Relaxed structures from a DFT study of an adlayer of SiF on Si-terminated C54-TiSi2(111)

They can include metastable forms and reference structures, such as a clean host or a free molecule. Learned potentials proposed many of the starting structures, and made any amorphous part.

A slab (F8Si56Ti24), relaxed in rev-vdW-DF2 with the first 30 atoms held:
88
Lattice="11.8869 0 0 -3.2621 11.4608 0 0 0 25" pbc="T T F"
Si 0.07 2.651 6
Si 6.014 2.651 6
Si 2.945 6.471 6
Si 8.889 6.471 6
Si -0.123 10.292 6
Si 5.82 10.292 6
Si 3.042 1.896 6.934
Si 8.986 1.896 6.934
Si -0.026 5.716 6.934
Si 5.917 5.716 6.934
Si 2.849 9.536 6.934
Si 8.792 9.536 6.934
Ti 5.072 0.384 7.256
Ti 11.016 0.384 7.256
Ti 2.004 4.204 7.256
Ti 7.947 4.204 7.256
Ti -1.065 8.024 7.256
Ti 4.879 8.024 7.256
Ti -0.968 3.448 8.19
Ti 4.975 3.448 8.19
Ti 1.907 7.269 8.19
Ti 7.85 7.269 8.19
Ti -1.162 11.089 8.19
Ti 4.782 11.089 8.19
Si 1.062 1.936 8.512
Si 7.005 1.936 8.512
Si 3.937 5.757 8.512
Si 9.88 5.757 8.512
Si 0.868 9.577 8.512
Si 6.812 9.577 8.512
Si 3.997 1.188 9.439
Si 9.947 1.215 9.421
Si 0.945 5.033 9.429
Si 6.881 5.016 9.44
Si -2.137 8.842 9.427
Si 3.819 8.857 9.439
Si 2.915 3.436 9.694
Si 8.859 3.449 9.7
Si -0.141 7.273 9.734
Si 5.786 7.265 9.717
Si 2.723 11.086 9.694
Si 8.667 11.094 9.708
Si -0.02 2.706 10.603
Si 5.901 2.654 10.596
Si 8.8 6.527 10.598
Si 5.728 10.353 10.604
Si 2.878 6.505 10.665
Si -0.229 10.314 10.701
Ti 1.989 1.176 11.02
Ti -1.081 4.978 11.03
Ti 7.74 8.814 11
Ti 7.974 1.201 11.051
Ti 4.924 4.985 11.124
Ti 1.853 8.821 11.129
Ti 4.962 0.344 11.893
Ti 10.972 0.39 11.938
Ti 7.796 4.133 11.909
Ti 1.923 4.178 11.904
Ti 4.816 8.034 11.947
Ti -1.2 7.954 11.962
Si 3.864 2.61 12.229
Si 9.919 2.703 12.173
Si 0.843 6.431 12.166
Si 6.821 6.511 12.164
Si -2.274 10.234 12.228
Si 3.817 10.398 12.185
Si 6.423 2.1 12.989
Si 0.353 2.512 13.042
Si 9.279 5.929 12.958
Si 3.599 5.954 13.111
Si 0.497 9.701 13.116
Si 6.119 10.162 13.061
Si 2.585 8.168 13.615
Si 5.562 4.287 13.678
Si 3.177 0.467 13.806
Si 8.912 8.203 13.828
Si 0.828 0.373 13.998
Si 6.568 8.053 14.028
Si 3.287 3.916 14.224
Si 0.372 7.599 14.196
F 6.407 4.922 14.92
F 3.277 8.94 14.88
F 3.801 0.909 15.244
F -2.404 8.587 15.301
F 0.331 0.087 15.51
F 6.089 7.697 15.528
F -0.1 6.897 15.567
F 2.649 3.63 15.674

A slab (F8Si56Ti24), relaxed in rev-vdW-DF2 with the first 30 atoms held:
88
Lattice="11.8869 0 0 -3.2621 11.4608 0 0 0 25" pbc="T T F"
Si 0.07 2.651 6
Si 6.014 2.651 6
Si 2.945 6.471 6
Si 8.889 6.471 6
Si -0.123 10.292 6
Si 5.82 10.292 6
Si 3.042 1.896 6.934
Si 8.986 1.896 6.934
Si -0.026 5.716 6.934
Si 5.917 5.716 6.934
Si 2.849 9.536 6.934
Si 8.792 9.536 6.934
Ti 5.072 0.384 7.256
Ti 11.016 0.384 7.256
Ti 2.004 4.204 7.256
Ti 7.947 4.204 7.256
Ti -1.065 8.024 7.256
Ti 4.879 8.024 7.256
Ti -0.968 3.448 8.19
Ti 4.975 3.448 8.19
Ti 1.907 7.269 8.19
Ti 7.85 7.269 8.19
Ti -1.162 11.089 8.19
Ti 4.782 11.089 8.19
Si 1.062 1.936 8.512
Si 7.005 1.936 8.512
Si 3.937 5.757 8.512
Si 9.88 5.757 8.512
Si 0.868 9.577 8.512
Si 6.812 9.577 8.512
Si 4.023 1.155 9.439
Si 0.947 4.99 9.438
Si 6.87 4.999 9.426
Si -2.134 8.822 9.437
Si 3.856 8.852 9.42
Si 9.957 1.215 9.451
Si 8.862 3.471 9.749
Si -0.151 7.256 9.689
Si 5.795 7.285 9.707
Si 2.732 11.065 9.713
Si 8.664 11.063 9.71
Si 2.939 3.414 9.756
Si 2.819 6.518 10.533
Si 5.797 2.642 10.599
Si 8.768 6.492 10.607
Si -0.073 2.7 10.683
Si -0.244 10.258 10.709
Si 5.726 10.347 10.655
Ti 1.974 1.117 10.927
Ti 1.815 8.786 10.949
Ti -1.033 5.042 11.046
Ti 4.858 5.098 10.986
Ti 7.948 1.229 11.086
Ti 7.763 8.806 11.067
Ti 4.869 0.192 11.935
Ti 11.048 0.412 11.949
Ti 7.649 4.117 11.935
Ti -1.203 7.938 11.889
Ti 4.783 8.091 11.925
Ti 2.028 4.204 11.965
Si 0.858 6.537 12.155
Si 6.751 6.501 12.166
Si -2.201 10.235 12.195
Si 3.874 10.498 12.311
Si 9.888 2.815 12.372
Si 3.468 2.103 12.782
Si 3.221 6.387 12.905
Si 6.305 2.013 12.963
Si 9.318 5.792 12.97
Si 0.908 2.14 13.099
Si 6.558 9.772 13.105
Si 4.893 3.98 13.225
Si -0.254 4.212 13.326
Si 0.587 9.286 13.255
Si 8.889 0.51 13.358
Si 8.575 8.04 13.646
Si 2.855 8.883 13.701
Si 3.332 0.017 14.159
Si 0.93 0.105 14.206
Si 6.28 7.729 14.198
F 4.9 4.523 14.756
F 8.633 0.927 14.899
F -0.304 4.726 14.863
F 9.322 8.617 14.982
F 3.333 8.991 15.246
F 3.932 0.228 15.647
F 5.768 7.255 15.644
F -3.018 11.328 15.646

A slab (F8Si56Ti24), relaxed in rev-vdW-DF2 with the first 30 atoms held:
88
Lattice="11.8869 0 0 -3.2621 11.4608 0 0 0 25" pbc="T T F"
Si 0.07 2.651 6
Si 6.014 2.651 6
Si 2.945 6.471 6
Si 8.889 6.471 6
Si -0.123 10.292 6
Si 5.82 10.292 6
Si 3.042 1.896 6.934
Si 8.986 1.896 6.934
Si -0.026 5.716 6.934
Si 5.917 5.716 6.934
Si 2.849 9.536 6.934
Si 8.792 9.536 6.934
Ti 5.072 0.384 7.256
Ti 11.016 0.384 7.256
Ti 2.004 4.204 7.256
Ti 7.947 4.204 7.256
Ti -1.065 8.024 7.256
Ti 4.879 8.024 7.256
Ti -0.968 3.448 8.19
Ti 4.975 3.448 8.19
Ti 1.907 7.269 8.19
Ti 7.85 7.269 8.19
Ti -1.162 11.089 8.19
Ti 4.782 11.089 8.19
Si 1.062 1.936 8.512
Si 7.005 1.936 8.512
Si 3.937 5.757 8.512
Si 9.88 5.757 8.512
Si 0.868 9.577 8.512
Si 6.812 9.577 8.512
Si 3.995 1.192 9.432
Si 9.962 1.208 9.422
Si 0.929 5.017 9.444
Si 6.877 5.011 9.431
Si -2.119 8.843 9.432
Si 3.812 8.845 9.446
Si 2.915 3.445 9.698
Si 8.861 3.439 9.711
Si 5.796 7.249 9.7
Si -0.139 7.261 9.707
Si 2.723 11.094 9.736
Si 8.661 11.078 9.726
Si 8.765 6.499 10.542
Si -0.081 2.688 10.613
Si 2.846 6.499 10.634
Si 5.736 10.332 10.579
Si 5.9 2.677 10.671
Si -0.2 10.348 10.683
Ti 1.969 1.166 10.99
Ti 7.948 1.165 11.005
Ti 7.756 8.804 11.047
Ti -1.102 4.998 11.059
Ti 4.903 5.009 11.099
Ti 1.839 8.828 11.13
Ti 1.909 4.18 11.903
Ti 7.843 4.252 11.87
Ti -1.163 7.987 11.905
Ti 4.756 8.03 11.86
Ti 5.005 0.362 11.993
Ti 10.913 0.376 11.997
Si 3.848 2.6 12.214
Si 0.842 6.462 12.165
Si 6.766 6.581 12.171
Si -2.231 10.27 12.204
Si 3.873 10.37 12.238
Si 9.839 2.739 12.304
Si 9.063 6.422 12.926
Si 0.393 2.5 13.02
Si 6.826 2.22 13.058
Si 3.569 5.95 13.09
Si 0.448 9.735 13.11
Si 6.377 9.663 13.158
Si 8.802 0.55 13.408
Si 5.639 4.338 13.612
Si 2.528 8.1 13.603
Si 3.153 0.54 13.8
Si 0.807 0.362 14.007
Si 3.375 3.906 14.201
Si 0.261 7.651 14.178
Si 6.614 0.232 14.257
F 6.794 9.248 14.671
F 6.387 5.063 14.869
F 3.281 8.8 14.883
F 3.678 0.95 15.288
F -2.885 11.437 15.517
F -0.286 7.128 15.599
F 2.734 3.637 15.653
F 6.297 0.022 15.812

A slab (F10Si58Ti24), relaxed in rev-vdW-DF2 with the first 30 atoms held:
92
Lattice="11.8869 0 0 -3.2621 11.4608 0 0 0 25" pbc="T T F"
Si 0.07 2.651 6
Si 6.014 2.651 6
Si 2.945 6.471 6
Si 8.889 6.471 6
Si -0.123 10.292 6
Si 5.82 10.292 6
Si 3.042 1.896 6.934
Si 8.986 1.896 6.934
Si -0.026 5.716 6.934
Si 5.917 5.716 6.934
Si 2.849 9.536 6.934
Si 8.792 9.536 6.934
Ti 5.072 0.384 7.256
Ti 11.016 0.384 7.256
Ti 2.004 4.204 7.256
Ti 7.947 4.204 7.256
Ti -1.065 8.024 7.256
Ti 4.879 8.024 7.256
Ti -0.968 3.448 8.19
Ti 4.975 3.448 8.19
Ti 1.907 7.269 8.19
Ti 7.85 7.269 8.19
Ti -1.162 11.089 8.19
Ti 4.782 11.089 8.19
Si 1.062 1.936 8.512
Si 7.005 1.936 8.512
Si 3.937 5.757 8.512
Si 9.88 5.757 8.512
Si 0.868 9.577 8.512
Si 6.812 9.577 8.512
Si 3.993 1.196 9.429
Si 9.964 1.203 9.427
Si 0.936 5.019 9.444
Si 6.869 5.015 9.444
Si -2.117 8.824 9.417
Si 3.844 8.842 9.41
Si 8.876 3.449 9.732
Si 2.943 3.459 9.744
Si 5.789 7.25 9.71
Si -0.148 7.251 9.687
Si 2.707 11.078 9.692
Si 8.677 11.075 9.68
Si -0.026 2.694 10.633
Si 5.897 2.682 10.648
Si 2.878 6.527 10.626
Si 8.81 6.511 10.631
Si 5.734 10.308 10.714
Si -0.247 10.281 10.763
Ti 1.8 8.8 10.877
Ti 7.742 8.793 10.912
Ti 7.963 1.181 11.019
Ti 2.028 1.163 11.065
Ti -1.031 5.02 11.14
Ti 4.908 5.019 11.146
Ti 4.955 0.308 11.921
Ti 10.978 0.365 11.88
Ti 7.806 4.136 11.936
Ti 1.873 4.153 11.937
Ti -1.156 7.961 11.885
Ti 4.844 8.017 11.955
Si 3.917 2.635 12.226
Si 9.873 2.617 12.212
Si 6.863 6.544 12.193
Si 0.965 6.605 12.185
Si -2.34 10.162 12.201
Si 3.588 10.18 12.225
Si 6.613 2.086 13.085
Si 0.609 2.173 13.071
Si 3.344 6.027 13.088
Si 9.345 5.967 13.079
Si 5.935 10.577 13.236
Si 0.699 9.199 13.272
Si -0.311 4.404 13.624
Si 5.684 4.291 13.653
Si 3.129 0.046 13.814
Si 8.972 8.247 13.834
Si 2.851 8.294 13.787
Si 6.578 8.296 13.953
Si 0.758 0.109 14.112
Si 7.079 0.095 14.142
Si 9.363 3.881 14.194
Si 3.434 3.953 14.201
F 6.409 5.027 14.921
F 0.398 5.179 14.875
F 3.749 0.679 15.179
F 3.268 8.402 15.345
F -2.312 8.479 15.32
F 6.207 7.935 15.483
F 8.835 3.281 15.593
F 2.849 3.467 15.62
F -3.098 11.29 15.586
F 3.411 11.259 15.669

A slab (F10Si58Ti24), relaxed in rev-vdW-DF2 with the first 30 atoms held:
92
Lattice="11.8869 0 0 -3.2621 11.4608 0 0 0 25" pbc="T T F"
Si 0.07 2.651 6
Si 6.014 2.651 6
Si 2.945 6.471 6
Si 8.889 6.471 6
Si -0.123 10.292 6
Si 5.82 10.292 6
Si 3.042 1.896 6.934
Si 8.986 1.896 6.934
Si -0.026 5.716 6.934
Si 5.917 5.716 6.934
Si 2.849 9.536 6.934
Si 8.792 9.536 6.934
Ti 5.072 0.384 7.256
Ti 11.016 0.384 7.256
Ti 2.004 4.204 7.256
Ti 7.947 4.204 7.256
Ti -1.065 8.024 7.256
Ti 4.879 8.024 7.256
Ti -0.968 3.448 8.19
Ti 4.975 3.448 8.19
Ti 1.907 7.269 8.19
Ti 7.85 7.269 8.19
Ti -1.162 11.089 8.19
Ti 4.782 11.089 8.19
Si 1.062 1.936 8.512
Si 7.005 1.936 8.512
Si 3.937 5.757 8.512
Si 9.88 5.757 8.512
Si 0.868 9.577 8.512
Si 6.812 9.577 8.512
Si 4.004 1.192 9.422
Si 9.967 1.209 9.441
Si 0.939 5.029 9.425
Si 6.867 5.021 9.438
Si -2.137 8.822 9.436
Si 3.842 8.841 9.407
Si 2.922 3.449 9.721
Si 8.864 3.458 9.731
Si -0.145 7.267 9.695
Si 5.794 7.271 9.726
Si 2.723 11.083 9.704
Si 8.677 11.07 9.718
Si -0.003 2.681 10.65
Si 5.909 2.716 10.65
Si 2.838 6.537 10.609
Si 5.682 10.308 10.64
Si 8.779 6.469 10.655
Si -0.224 10.285 10.672
Ti 1.821 8.821 10.909
Ti 7.957 1.205 11.032
Ti 4.849 5.02 11.046
Ti 2.047 1.15 11.073
Ti -1.009 5.017 11.108
Ti 7.754 8.803 11.066
Ti 4.896 0.289 11.889
Ti 10.959 0.363 11.928
Ti 1.917 4.197 11.928
Ti -1.163 7.993 11.883
Ti 4.75 7.999 11.941
Ti 7.829 4.149 11.965
Si -2.219 10.285 12.141
Si 3.896 2.64 12.187
Si 9.919 2.66 12.214
Si 6.762 6.444 12.239
Si 0.929 6.612 12.18
Si 3.796 10.4 12.277
Si 6.511 1.99 12.967
Si 0.755 2.168 13.096
Si 9.536 5.923 13.089
Si 3.23 6.185 13.082
Si 6.488 9.733 13.065
Si 0.612 9.362 13.222
Si 8.771 0.442 13.325
Si -0.254 4.371 13.607
Si 8.527 8.076 13.599
Si 2.979 0.179 13.723
Si 2.821 8.641 13.682
Si 6.016 4.24 13.806
Si 3.67 4.102 14.074
Si 0.648 0.122 14.164
Si 9.408 3.883 14.231
Si 6.254 7.742 14.232
F 8.579 0.809 14.891
F 0.452 5.141 14.866
F 9.278 8.748 14.893
F 3.677 0.858 15.032
F 3.255 8.855 15.229
F 6.567 4.674 15.274
F 3.176 3.706 15.557
F -3.221 11.369 15.64
F 9.018 3.448 15.723
F 5.713 7.353 15.692

A slab (F10Si58Ti24), relaxed in rev-vdW-DF2 with the first 30 atoms held:
92
Lattice="11.8869 0 0 -3.2621 11.4608 0 0 0 25" pbc="T T F"
Si 0.07 2.651 6
Si 6.014 2.651 6
Si 2.945 6.471 6
Si 8.889 6.471 6
Si -0.123 10.292 6
Si 5.82 10.292 6
Si 3.042 1.896 6.934
Si 8.986 1.896 6.934
Si -0.026 5.716 6.934
Si 5.917 5.716 6.934
Si 2.849 9.536 6.934
Si 8.792 9.536 6.934
Ti 5.072 0.384 7.256
Ti 11.016 0.384 7.256
Ti 2.004 4.204 7.256
Ti 7.947 4.204 7.256
Ti -1.065 8.024 7.256
Ti 4.879 8.024 7.256
Ti -0.968 3.448 8.19
Ti 4.975 3.448 8.19
Ti 1.907 7.269 8.19
Ti 7.85 7.269 8.19
Ti -1.162 11.089 8.19
Ti 4.782 11.089 8.19
Si 1.062 1.936 8.512
Si 7.005 1.936 8.512
Si 3.937 5.757 8.512
Si 9.88 5.757 8.512
Si 0.868 9.577 8.512
Si 6.812 9.577 8.512
Si 4.004 1.191 9.431
Si 9.959 1.201 9.435
Si 0.95 5.024 9.432
Si 6.878 5.017 9.429
Si -2.133 8.844 9.44
Si 3.815 8.848 9.433
Si 2.909 3.433 9.711
Si 8.869 3.451 9.72
Si -0.146 7.276 9.721
Si 5.789 7.272 9.719
Si 2.736 11.093 9.717
Si 8.672 11.088 9.717
Si -0.087 2.672 10.644
Si 5.894 2.661 10.607
Si 8.772 6.507 10.614
Si -0.223 10.3 10.625
Si 5.705 10.344 10.626
Si 2.851 6.502 10.651
Ti -1.054 5.034 11.015
Ti 2.017 1.169 11.067
Ti 7.966 1.216 11.053
Ti 4.907 4.991 11.093
Ti 1.861 8.844 11.126
Ti 7.763 8.836 11.101
Ti 4.912 0.345 11.88
Ti 10.922 0.356 11.928
Ti 1.912 4.19 11.925
Ti 7.767 4.155 11.885
Ti -1.194 7.972 11.932
Ti 4.745 8.005 11.921
Si 3.917 2.669 12.161
Si 0.876 6.487 12.211
Si 6.782 6.507 12.183
Si -2.184 10.319 12.179
Si 3.832 10.439 12.236
Si 9.937 2.783 12.323
Si 6.51 2.008 12.999
Si 9.386 5.847 12.965
Si 0.731 2.111 13.057
Si 3.589 5.974 13.098
Si 0.46 9.738 13.089
Si 6.348 9.762 13.088
Si -0.275 4.265 13.329
Si 8.799 0.544 13.359
Si 2.773 0.45 13.62
Si 8.574 8.088 13.633
Si 2.594 8.204 13.62
Si 5.674 4.216 13.659
Si 0.496 0.124 14.22
Si 3.396 3.941 14.208
Si 0.364 7.702 14.229
Si 6.321 7.747 14.236
F 8.611 0.929 14.921
F 3.521 1.122 14.918
F -0.429 4.653 14.896
F 6.462 4.84 14.949
F 9.282 8.781 14.946
F 3.291 8.977 14.883
F 2.752 3.731 15.668
F -0.144 7.327 15.703
F 5.731 7.425 15.695
F 8.52 11.353 15.693

A slab (F12Si60Ti24), relaxed in rev-vdW-DF2 with the first 30 atoms held:
96
Lattice="11.8869 0 0 -3.2621 11.4608 0 0 0 25" pbc="T T F"
Si 0.07 2.651 6
Si 6.014 2.651 6
Si 2.945 6.471 6
Si 8.889 6.471 6
Si -0.123 10.292 6
Si 5.82 10.292 6
Si 3.042 1.896 6.934
Si 8.986 1.896 6.934
Si -0.026 5.716 6.934
Si 5.917 5.716 6.934
Si 2.849 9.536 6.934
Si 8.792 9.536 6.934
Ti 5.072 0.384 7.256
Ti 11.016 0.384 7.256
Ti 2.004 4.204 7.256
Ti 7.947 4.204 7.256
Ti -1.065 8.024 7.256
Ti 4.879 8.024 7.256
Ti -0.968 3.448 8.19
Ti 4.975 3.448 8.19
Ti 1.907 7.269 8.19
Ti 7.85 7.269 8.19
Ti -1.162 11.089 8.19
Ti 4.782 11.089 8.19
Si 1.062 1.936 8.512
Si 7.005 1.936 8.512
Si 3.937 5.757 8.512
Si 9.88 5.757 8.512
Si 0.868 9.577 8.512
Si 6.812 9.577 8.512
Si 4.005 1.208 9.428
Si 9.95 1.208 9.428
Si 0.938 5.029 9.429
Si 6.882 5.028 9.428
Si -2.131 8.849 9.429
Si 3.812 8.849 9.429
Si 2.915 3.451 9.718
Si 8.859 3.451 9.718
Si -0.154 7.27 9.718
Si 5.789 7.271 9.717
Si 2.721 11.092 9.717
Si 8.665 11.092 9.718
Si -0.019 2.681 10.624
Si 5.924 2.68 10.626
Si 2.855 6.5 10.625
Si 8.799 6.5 10.625
Si -0.213 10.32 10.626
Si 5.731 10.321 10.624
Ti 2.024 1.179 11.074
Ti 7.969 1.18 11.074
Ti -1.044 5 11.074
Ti 4.899 5 11.073
Ti 1.831 8.82 11.074
Ti 7.774 8.82 11.074
Ti 4.949 0.36 11.931
Ti 10.892 0.36 11.931
Ti 1.881 4.181 11.93
Ti 7.824 4.181 11.931
Ti -1.188 8.001 11.93
Ti 4.756 8.001 11.931
Si 3.953 2.705 12.148
Si 9.898 2.706 12.149
Si 0.884 6.526 12.15
Si 6.828 6.526 12.149
Si 3.761 10.346 12.15
Si -2.184 10.345 12.15
Si 0.693 2.12 13.069
Si 6.641 2.12 13.069
Si 3.571 5.941 13.068
Si 9.513 5.941 13.069
Si 0.503 9.761 13.069
Si 6.443 9.761 13.068
Si 2.763 0.484 13.591
Si 8.704 0.484 13.591
Si -0.307 4.304 13.591
Si 5.637 4.303 13.59
Si 2.568 8.124 13.589
Si 8.513 8.124 13.592
Si 0.521 0.097 14.217
Si 6.462 0.097 14.218
Si 3.395 3.918 14.217
Si 9.337 3.918 14.218
Si 0.325 7.738 14.218
Si 6.27 7.738 14.217
F 3.483 1.183 14.895
F 9.425 1.183 14.893
F 0.413 5.003 14.895
F 6.358 5.001 14.894
F 3.288 8.824 14.893
F 9.234 8.821 14.896
F 2.852 3.695 15.71
F 8.796 3.695 15.711
F -0.217 7.515 15.71
F 5.727 7.515 15.71
F 2.659 11.335 15.712
F 8.603 11.336 15.71

A slab (F12Si60Ti24), relaxed in rev-vdW-DF2 with the first 30 atoms held:
96
Lattice="11.8869 0 0 -3.2621 11.4608 0 0 0 25" pbc="T T F"
Si 0.07 2.651 6
Si 6.014 2.651 6
Si 2.945 6.471 6
Si 8.889 6.471 6
Si -0.123 10.292 6
Si 5.82 10.292 6
Si 3.042 1.896 6.934
Si 8.986 1.896 6.934
Si -0.026 5.716 6.934
Si 5.917 5.716 6.934
Si 2.849 9.536 6.934
Si 8.792 9.536 6.934
Ti 5.072 0.384 7.256
Ti 11.016 0.384 7.256
Ti 2.004 4.204 7.256
Ti 7.947 4.204 7.256
Ti -1.065 8.024 7.256
Ti 4.879 8.024 7.256
Ti -0.968 3.448 8.19
Ti 4.975 3.448 8.19
Ti 1.907 7.269 8.19
Ti 7.85 7.269 8.19
Ti -1.162 11.089 8.19
Ti 4.782 11.089 8.19
Si 1.062 1.936 8.512
Si 7.005 1.936 8.512
Si 3.937 5.757 8.512
Si 9.88 5.757 8.512
Si 0.868 9.577 8.512
Si 6.812 9.577 8.512
Si 4.015 1.177 9.426
Si 9.944 1.196 9.413
Si 0.941 5.027 9.431
Si 6.866 5.038 9.427
Si 3.826 8.839 9.432
Si -2.13 8.848 9.459
Si 8.813 3.45 9.647
Si 2.933 3.438 9.723
Si -0.145 7.269 9.729
Si 5.82 7.287 9.738
Si 2.732 11.058 9.68
Si 8.67 11.096 9.762
Si -0.005 2.696 10.616
Si 2.868 6.489 10.631
Si 5.74 10.314 10.603
Si 5.897 2.656 10.698
Si 8.79 6.502 10.659
Si -0.246 10.327 10.698
Ti 7.948 1.148 10.992
Ti 1.988 1.17 10.969
Ti -1.04 5.002 11.079
Ti 4.902 4.984 11.106
Ti 1.842 8.801 11.058
Ti 7.821 8.856 11.152
Ti 5.046 0.363 11.884
Si 9.817 2.738 11.89
Ti 1.874 4.16 11.921
Ti 7.785 4.192 11.887
Ti 4.759 7.973 11.939
Ti 10.835 0.423 11.99
Ti -1.185 7.979 11.952
Si 3.805 10.325 12.148
Si 3.832 2.559 12.202
Si 0.907 6.516 12.174
Si 6.816 6.53 12.182
Si -2.091 10.472 12.423
Si 0.541 9.814 13.036
Si 9.531 5.821 13.149
Si 3.521 5.917 13.107
Si 6.295 9.803 13.05
Si 0.934 2.034 13.176
Si 6.82 2.02 13.154
Si -0.262 4.277 13.522
Si 5.654 4.186 13.595
Si 2.601 8.18 13.603
Si 8.566 8.082 13.658
Si 8.724 0.621 13.762
Si 4.225 0.507 14.211
Si 9.033 3.749 14.222
Si 3.393 3.849 14.193
Si 0.359 7.796 14.214
Si 6.305 7.779 14.223
Si 10.671 1.958 14.255
Si 1.887 0.295 14.426
F 0.257 4.892 14.946
F 6.307 4.951 14.892
F 3.293 8.951 14.865
F 9.249 8.764 14.975
F 5.044 11.434 15.198
F 4.98 0.532 15.636
F 2.89 3.432 15.668
F 5.715 7.481 15.684
F -0.138 7.552 15.718
F 11.041 1.776 15.817
F 8.566 3.806 15.761
F -1.975 11.373 15.863

A slab (F12Si60Ti24), relaxed in rev-vdW-DF2 with the first 30 atoms held:
96
Lattice="11.8869 0 0 -3.2621 11.4608 0 0 0 25" pbc="T T F"
Si 0.07 2.651 6
Si 6.014 2.651 6
Si 2.945 6.471 6
Si 8.889 6.471 6
Si -0.123 10.292 6
Si 5.82 10.292 6
Si 3.042 1.896 6.934
Si 8.986 1.896 6.934
Si -0.026 5.716 6.934
Si 5.917 5.716 6.934
Si 2.849 9.536 6.934
Si 8.792 9.536 6.934
Ti 5.072 0.384 7.256
Ti 11.016 0.384 7.256
Ti 2.004 4.204 7.256
Ti 7.947 4.204 7.256
Ti -1.065 8.024 7.256
Ti 4.879 8.024 7.256
Ti -0.968 3.448 8.19
Ti 4.975 3.448 8.19
Ti 1.907 7.269 8.19
Ti 7.85 7.269 8.19
Ti -1.162 11.089 8.19
Ti 4.782 11.089 8.19
Si 1.062 1.936 8.512
Si 7.005 1.936 8.512
Si 3.937 5.757 8.512
Si 9.88 5.757 8.512
Si 0.868 9.577 8.512
Si 6.812 9.577 8.512
Si 4.008 1.2 9.433
Si 9.948 1.195 9.411
Si 0.931 5.028 9.431
Si 6.874 5.038 9.417
Si -2.129 8.848 9.431
Si 3.816 8.843 9.438
Si 2.919 3.449 9.709
Si 8.831 3.45 9.669
Si -0.148 7.274 9.725
Si 5.805 7.28 9.727
Si 2.719 11.077 9.712
Si 8.68 11.101 9.755
Si -0.021 2.687 10.62
Si 5.909 2.685 10.625
Si 2.844 6.496 10.624
Si 8.798 6.492 10.637
Si -0.247 10.32 10.634
Si 5.761 10.324 10.658
Ti 7.935 1.145 10.968
Ti 2.011 1.187 11.051
Ti -1.067 4.979 11.078
Ti 4.889 5 11.062
Ti 1.826 8.822 11.072
Ti 7.825 8.817 11.131
Ti 1.901 4.188 11.908
Ti 7.831 4.194 11.909
Ti -1.184 7.966 11.947
Ti 4.763 7.97 11.939
Ti 5.046 0.358 11.962
Ti 10.887 0.395 11.987
Si 9.801 2.649 11.977
Si 3.978 2.676 12.187
Si 0.902 6.51 12.182
Si 6.831 6.507 12.153
Si 3.78 10.281 12.179
Si -2.111 10.402 12.266
Si 0.808 2.118 13.001
Si 6.709 2.206 13.024
Si 6.427 9.709 13.039
Si 3.567 5.925 13.072
Si 0.501 9.716 13.066
Si 9.541 5.861 13.169
Si 2.843 0.42 13.379
Si -0.175 4.398 13.522
Si 5.637 4.333 13.55
Si 2.625 8.139 13.619
Si 8.517 8.123 13.642
Si 6.739 0.198 14.177
Si 3.401 3.897 14.204
Si 0.374 7.732 14.25
Si 6.276 7.698 14.232
Si 10.703 1.92 14.326
Si 9.177 3.811 14.255
Si 9.118 0.117 14.386
F 6.316 5.041 14.873
F 3.289 8.842 14.944
F 9.233 8.905 14.887
F 2.702 0.764 14.956
F 0.335 4.885 14.992
F 6.047 0.077 15.628
F 2.901 3.522 15.68
F 8.566 3.771 15.749
F -0.167 7.467 15.735
F 5.697 7.51 15.714
F -0.521 1.89 15.808
F 6.139 11.032 15.891

A slab (F14Si62Ti24), relaxed in rev-vdW-DF2 with the first 30 atoms held:
100
Lattice="11.8869 0 0 -3.2621 11.4608 0 0 0 25" pbc="T T F"
Si 0.07 2.651 6
Si 6.014 2.651 6
Si 2.945 6.471 6
Si 8.889 6.471 6
Si -0.123 10.292 6
Si 5.82 10.292 6
Si 3.042 1.896 6.934
Si 8.986 1.896 6.934
Si -0.026 5.716 6.934
Si 5.917 5.716 6.934
Si 2.849 9.536 6.934
Si 8.792 9.536 6.934
Ti 5.072 0.384 7.256
Ti 11.016 0.384 7.256
Ti 2.004 4.204 7.256
Ti 7.947 4.204 7.256
Ti -1.065 8.024 7.256
Ti 4.879 8.024 7.256
Ti -0.968 3.448 8.19
Ti 4.975 3.448 8.19
Ti 1.907 7.269 8.19
Ti 7.85 7.269 8.19
Ti -1.162 11.089 8.19
Ti 4.782 11.089 8.19
Si 1.062 1.936 8.512
Si 7.005 1.936 8.512
Si 3.937 5.757 8.512
Si 9.88 5.757 8.512
Si 0.868 9.577 8.512
Si 6.812 9.577 8.512
Si 4.001 1.217 9.433
Si 9.944 1.217 9.433
Si 0.918 5.032 9.408
Si 6.862 5.032 9.408
Si -2.162 8.846 9.39
Si 3.782 8.847 9.39
Si 2.908 3.447 9.727
Si 8.852 3.447 9.727
Si -0.185 7.285 9.687
Si 5.759 7.285 9.687
Si 2.706 11.105 9.683
Si 8.65 11.104 9.682
Si 5.965 2.695 10.65
Si -0.194 10.309 10.648
Si 5.749 10.309 10.648
Si 0.022 2.695 10.65
Si 2.936 6.512 10.665
Si 8.879 6.512 10.665
Ti -1.061 4.958 10.973
Ti 4.883 4.958 10.973
Ti 1.778 8.756 10.989
Ti 7.721 8.755 10.989
Ti 2.036 1.132 11.086
Ti 7.979 1.133 11.086
Ti 4.942 0.341 11.918
Ti 10.886 0.342 11.917
Ti 1.958 4.195 12.002
Ti 7.901 4.196 12.001
Si 0.83 6.443 12.033
Si 6.773 6.443 12.035
Ti -1.105 8.012 12.021
Ti 4.838 8.012 12.02
Si -2.27 10.269 11.971
Si 3.674 10.27 11.971
Si 4.013 2.697 12.152
Si 9.956 2.698 12.151
Si 0.701 2.038 13.052
Si 6.642 2.039 13.051
Si 3.022 6.442 13.21
Si 8.965 6.442 13.21
Si 0.868 9.65 13.209
Si 6.811 9.649 13.209
Si 2.799 0.446 13.546
Si 8.743 0.446 13.544
Si 3.699 4.245 13.999
Si 9.643 4.245 13.998
Si 0.239 4.306 13.986
Si 6.181 4.305 13.986
Si 0.368 0.029 14.226
Si 6.313 0.032 14.227
Si -0.646 6.519 14.159
Si 5.296 6.519 14.157
Si -1.429 9.473 14.285
Si 4.514 9.475 14.286
Si 2.363 8.336 14.594
Si 8.306 8.337 14.595
F 3.341 1.152 14.907
F 9.285 1.152 14.905
F 0.556 3.921 15.532
F 6.501 3.924 15.532
F 9.355 3.948 15.551
F 3.41 3.95 15.553
F 5.793 0.064 15.749
F 11.735 0.062 15.748
F -0.844 6.887 15.724
F 5.103 6.887 15.723
F -0.786 9.606 15.774
F 5.158 9.607 15.775
F 1.943 8.129 16.13
F 7.885 8.131 16.131
